Relaxed structures: R-3m CdCN2(01-12) on R-3c Al2O3(01-12)

4 cells of CdCN2(01-12) on 3 of Al2O3(01-12), with [2-1-10] along [20-2-1]; the film is strained by +2.6% and −4.7% in the plane and +2.1% along its normal. The learned potential PET-MAD placed the film on the substrate, for up to three pairs of terminations. DFT then relaxed up to 6 Å on each side of the interface, with the rest of the substrate held and the rest of the film rigid, and the same atoms of each slab alone.

The interface (60 Al, 28 C, 28 Cd, 56 N and 90 O atoms), relaxed in r2SCAN+rVV10:
262
Lattice="4.7491 5.1145 0 -9.4981 5.1145 0 0 0 50.4" pbc="T T F"
O -1.608 1.017 7.298
O -5.515 3.575 7.3
O -0.766 3.575 7.3
O -6.357 6.132 7.298
O -1.608 6.132 7.298
O -5.515 8.689 7.3
Al -0.135 0.123 7.707
Al -2.239 2.68 7.707
Al -4.884 5.237 7.707
Al -0.135 5.237 7.707
Al -6.988 7.795 7.707
Al -2.239 7.795 7.707
O 0.93 1.597 8.213
O -3.304 4.154 8.213
O 1.445 4.154 8.213
O -3.819 6.712 8.213
O 0.93 6.712 8.213
O -3.304 9.268 8.213
Al -4.731 3.032 8.988
Al 0.019 3.032 8.988
Al -7.141 5.589 8.988
Al -2.392 5.589 8.988
Al 2.357 5.589 8.988
Al -4.731 8.146 8.988
O -1.639 2.291 9.437
O -5.484 4.849 9.438
O -0.735 4.849 9.438
O 4.014 4.849 9.438
O -6.388 7.406 9.437
O -1.639 7.406 9.437
O -4.013 3.118 10.714
O 0.736 3.118 10.714
O -7.86 5.676 10.714
O -3.111 5.676 10.714
O 1.638 5.676 10.714
O -4.013 8.232 10.714
Al -2.373 2.348 11.1
Al -4.75 4.905 11.101
Al -0.001 4.905 11.101
Al -7.122 7.462 11.1
Al -2.373 7.463 11.1
Al -4.75 10.02 11.101
O -0.92 1.233 11.807
O -6.203 3.791 11.807
O -1.454 3.791 11.807
O 3.295 3.791 11.807
O -5.669 6.348 11.807
O -0.92 6.348 11.807
Al -4.749 2.676 12.515
Al 0 2.676 12.515
Al -7.124 5.233 12.515
Al -2.375 5.233 12.515
Al 2.375 5.233 12.515
Al -4.749 7.79 12.515
O -3.102 1.909 12.871
O 1.647 1.909 12.871
O -4.022 4.466 12.871
O 0.727 4.466 12.871
O -3.102 7.023 12.871
O -4.022 9.58 12.871
O -0.727 2.763 14.216
O -6.396 5.32 14.216
O -1.647 5.32 14.216
O 3.102 5.32 14.216
O -5.476 7.878 14.216
O -0.727 7.878 14.216
Al -2.374 1.996 14.571
Al -4.749 4.553 14.571
Al 0 4.553 14.571
Al -7.124 7.11 14.571
Al -2.374 7.11 14.571
Al -4.749 9.668 14.571
O -3.295 3.438 15.279
O 1.454 3.438 15.279
O -8.578 5.995 15.279
O -3.829 5.995 15.279
O 0.92 5.995 15.279
O -3.295 8.553 15.279
Al 0 2.323 15.987
Al -7.124 4.881 15.987
Al -2.374 4.881 15.987
Al 2.374 4.881 15.987
Al -4.749 7.438 15.987
Al 0 7.438 15.987
O -1.647 1.556 16.343
O -5.476 4.113 16.343
O -0.727 4.113 16.343
O -6.396 6.671 16.343
O -1.647 6.671 16.343
O -5.476 9.228 16.343
O -4.022 2.411 17.688
O 0.727 2.411 17.688
O -7.851 4.968 17.688
O -3.102 4.968 17.688
O 1.647 4.968 17.688
O -4.022 7.525 17.688
Al -2.375 1.643 18.043
Al -4.749 4.201 18.043
Al 0 4.201 18.043
Al -7.124 6.758 18.043
Al -2.374 6.758 18.043
Al -4.749 9.315 18.043
O -0.92 0.524 18.734
O -1.453 3.088 18.736
O -0.922 5.642 18.74
O -6.205 8.197 18.748
O -1.456 8.201 18.737
O -5.668 5.642 18.751
Al 0.015 1.959 19.43
Al -0.007 7.088 19.44
Al -7.131 4.521 19.469
Al -2.368 4.53 19.457
Al 2.379 4.521 19.456
Al -4.753 7.089 19.476
O -4.012 3.763 19.831
O 0.731 3.758 19.829
O -7.847 6.31 19.845
O -3.113 6.312 19.84
O 1.637 6.316 19.815
O -4.026 8.869 19.855
O -0.74 2.017 21.072
O -6.394 4.573 21.145
O -1.654 4.607 21.146
O 3.085 4.604 21.148
O -0.754 7.158 21.102
O -5.458 7.145 21.169
Al -4.716 3.896 21.53
Al -0.003 3.864 21.525
Al 2.38 6.382 21.507
Al -7.089 6.371 21.573
Al -2.417 6.385 21.559
Al -4.779 8.93 21.596
O -3.272 2.695 22.271
O 1.462 2.699 22.295
O -8.587 5.261 22.329
O 0.944 5.302 22.258
O -3.797 5.279 22.354
O -3.303 7.823 22.361
Al -0.082 1.652 22.741
Al -0.05 6.767 22.742
Al -7.049 4.168 22.949
Al -2.264 4.157 22.983
Al 2.392 4.213 22.959
Al -4.855 6.764 23.036
O -5.424 3.321 23.232
O -0.697 3.315 23.175
O -6.393 5.856 23.258
O -1.542 5.92 23.264
O 3.2 5.906 23.306
O -5.564 8.477 23.302
N -2.706 3.997 24.922
N 1.495 4.464 24.887
N -4.425 6.431 24.975
N -2.474 8.822 25.007
Cd -4.896 4.151 25.243
Cd -2.197 6.439 25.321
C 0.749 5.354 25.356
C -1.959 3.187 25.501
Cd 3.528 5.227 25.55
C -7.871 4.569 25.564
C -5.2 7.131 25.639
Cd 1.125 2.535 25.825
N 0.073 6.238 25.842
N -1.217 2.429 26.079
N -8.543 5.449 26.1
N -5.985 7.828 26.243
N -4.839 3.943 27.625
N -2.465 6.433 27.739
N 3.356 5.16 28.032
N 1.074 2.615 28.165
Cd -0.212 6.714 28.244
C -5.539 4.746 28.264
C -3.14 7.292 28.316
Cd -2.627 4.144 28.367
Cd -8.592 5.394 28.431
C 0.338 3.517 28.526
C 2.679 6.073 28.469
Cd -6.137 7.955 28.459
N -2.772 1.878 28.908
N -0.402 4.433 28.89
N -6.233 5.542 28.881
N -3.806 8.151 28.886
N -2.869 4.406 30.689
N -8.806 5.685 30.689
N -0.495 6.963 30.689
N -6.431 8.242 30.689
C -0.04 1.379 31.247
Cd -3.007 2.01 31.246
C 2.334 3.936 31.247
Cd -0.633 4.568 31.246
C -3.602 5.214 31.247
Cd -6.569 5.846 31.246
C -1.228 7.772 31.247
Cd -4.195 8.404 31.246
N -0.773 2.19 31.802
N 1.602 4.747 31.802
N -4.335 6.026 31.802
N -1.96 8.583 31.802
N -3.257 2.267 33.57
N -0.883 4.824 33.57
N -6.819 6.102 33.57
N -4.444 8.66 33.57
Cd -1.021 2.428 34.127
C -3.99 3.075 34.128
Cd 1.354 4.985 34.127
C -1.615 5.632 34.128
Cd -4.582 6.264 34.127
C -7.552 6.911 34.128
Cd -2.208 8.821 34.127
C -5.177 9.468 34.128
N 1.214 2.608 34.684
N -4.723 3.886 34.684
N 3.588 5.165 34.684
N -2.348 6.444 34.684
N -1.27 2.684 36.451
N -7.207 3.963 36.451
N 1.104 5.241 36.451
N -4.832 6.52 36.451
Cd 0.966 2.846 37.008
C -2.003 3.492 37.009
Cd -4.97 4.124 37.008
C -7.94 4.771 37.009
Cd 3.341 5.403 37.008
C 0.371 6.049 37.009
Cd -2.596 6.681 37.008
C -5.565 7.328 37.009
N -2.736 4.304 37.565
N -8.672 5.582 37.565
N -0.361 6.861 37.565
N -6.297 8.14 37.565
N 0.682 3.056 39.354
N -5.254 4.334 39.354
N 3.057 5.613 39.354
N -2.88 6.891 39.354
C -2.393 1.393 39.815
C -0.018 3.951 39.815
C -5.955 5.229 39.815
C -3.58 7.787 39.815
Cd 0.57 0.76 39.893
Cd 2.944 3.318 39.893
Cd -2.992 4.596 39.893
Cd -0.618 7.154 39.893
N -3.089 2.285 40.28
N -0.714 4.843 40.28
N -6.651 6.121 40.28
N -4.276 8.678 40.28
N 0.433 0.909 42.322
N 2.808 3.466 42.322
N -3.128 4.745 42.322
N -0.754 7.302 42.322
Cd -3.236 2.395 42.617
Cd -0.861 4.952 42.617
Cd -6.798 6.231 42.617
Cd -4.423 8.788 42.617
C -0.317 1.817 42.711
C 2.058 4.374 42.711
C -3.878 5.653 42.711
C -1.504 8.21 42.711
N -1.056 2.708 43.08
N -6.992 3.987 43.08
N 1.319 5.265 43.08
N -4.618 6.544 43.08

The strained slab of R-3m CdCN2(01-12) alone (28 C, 28 Cd and 56 N atoms), relaxed in r2SCAN+rVV10:
112
Lattice="4.7491 5.1145 0 -9.4981 5.1145 0 0 0 32" pbc="T T F"
N -0.959 2.145 7.029
N 1.416 4.702 7.028
N -4.52 5.981 7.028
N -2.146 8.539 7.028
C -1.693 3.034 7.418
C -7.63 4.313 7.418
C 0.681 5.591 7.418
C -5.255 6.87 7.418
Cd 1.226 2.458 7.509
Cd -4.711 3.737 7.508
Cd 3.6 5.015 7.509
Cd -2.336 6.294 7.508
N -2.437 3.943 7.822
N -8.373 5.221 7.822
N -0.062 6.5 7.821
N -5.999 7.778 7.822
N 1.057 2.572 9.828
N -4.879 3.851 9.828
N 3.432 5.129 9.829
N -2.505 6.408 9.828
Cd -2.593 4.104 10.238
Cd -8.53 5.382 10.238
Cd -0.219 6.661 10.238
Cd -6.155 7.939 10.238
C 0.371 3.469 10.303
C -5.565 4.748 10.303
C 2.746 6.027 10.303
C -3.191 7.305 10.303
N -2.692 1.813 10.773
N -0.317 4.371 10.773
N -6.254 5.649 10.773
N -3.879 8.206 10.773
N -2.849 4.398 12.562
N -8.786 5.676 12.562
N -0.475 6.955 12.562
N -6.411 8.234 12.562
C -0.021 1.37 13.12
Cd -2.988 2.002 13.12
C 2.354 3.927 13.12
Cd -0.613 4.559 13.12
C -3.583 5.206 13.12
Cd -6.549 5.838 13.12
C -1.208 7.763 13.12
Cd -4.175 8.395 13.12
N -0.753 2.182 13.676
N 1.621 4.739 13.676
N -4.315 6.018 13.676
N -1.94 8.575 13.676
N -3.237 2.258 15.444
N -0.863 4.815 15.444
N -6.799 6.094 15.444
N -4.425 8.651 15.444
Cd -1.001 2.42 16.001
C -3.97 3.066 16.001
Cd 1.374 4.977 16.001
C -1.596 5.623 16.001
Cd -4.563 6.255 16.001
C -7.532 6.902 16.001
Cd -2.188 8.813 16.001
C -5.157 9.459 16.001
N 1.234 2.599 16.557
N -4.703 3.878 16.557
N 3.608 5.156 16.557
N -2.328 6.435 16.557
N -1.25 2.676 18.325
N -7.187 3.954 18.325
N 1.124 5.233 18.325
N -4.812 6.511 18.325
Cd 0.986 2.837 18.882
C -1.983 3.484 18.883
Cd -4.95 4.116 18.882
C -7.92 4.762 18.883
Cd 3.361 5.394 18.882
C 0.391 6.041 18.883
Cd -2.576 6.673 18.882
C -5.545 7.32 18.883
N -2.716 4.295 19.438
N -8.652 5.574 19.438
N -0.341 6.853 19.438
N -6.278 8.131 19.438
N 0.702 3.047 21.228
N -5.234 4.326 21.228
N 3.076 5.604 21.228
N -2.86 6.883 21.228
C -2.373 1.385 21.689
C 0.002 3.942 21.689
C -5.935 5.221 21.689
C -3.56 7.778 21.689
Cd 0.59 0.752 21.767
Cd 2.964 3.309 21.767
Cd -2.972 4.588 21.767
Cd -0.598 7.145 21.767
N -3.069 2.277 22.153
N -0.695 4.834 22.153
N -6.631 6.113 22.153
N -4.256 8.67 22.153
N 0.453 0.9 24.196
N 2.828 3.457 24.196
N -3.109 4.736 24.196
N -0.734 7.293 24.196
Cd -3.216 2.386 24.491
Cd -0.842 4.944 24.491
Cd -6.778 6.222 24.491
Cd -4.403 8.78 24.491
C -0.297 1.808 24.584
C 2.078 4.366 24.584
C -3.859 5.644 24.584
C -1.484 8.202 24.584
N -1.036 2.7 24.953
N -6.972 3.978 24.953
N 1.338 5.257 24.953
N -4.598 6.535 24.953
